Relaxed surfaces of Mo3Te4 (R-3)

Miller indices refer to the conventional cell with roughly a = 10.2 Å, c = 11.7 Å. A slab's termination, or an adsorbate's site, needn't be the most stable one. Unless it was free, the lattice is the bulk crystal's, which may come from another functional.

A (10-11) slab with CO added as an adsorbate (CMo6OTe8), relaxed in RPBE with the first 7 atoms held:
16
Lattice="7.2915 0 0 -0.2679 7.2866 0 0 0 20.143" pbc="T T F"
Te 4.978 2.468 6.111
Te 1.243 1.291 6.739
Mo 2.646 3.62 7.028
Te 3.94 6.085 7.107
Te 0.317 4.932 7.77
Mo 3.578 1.429 8.275
Mo 4.938 3.803 8.516
Mo 1.268 2.661 9.124
Mo 2.637 5.032 9.361
Te 5.9 1.527 9.844
Te 2.272 0.362 10.503
Mo 3.58 2.816 10.709
Te 4.975 5.181 10.878
Te 1.222 3.995 11.522
C 4.05 2.483 12.688
O 4.322 2.292 13.797
